Relaxed crystal structures

Ti4ON3 (Pm-3m), relaxed in r2SCAN:
{"group": "Pm-3m", "cell": {"a": 4.238}, "sites": [["Ti", "1a", 0, 0, 0], ["Ti", "3c", 0, 0.5, 0.5], ["O", "1b", 0.5, 0.5, 0.5], ["N", "3d", 0.5, 0, 0]]}
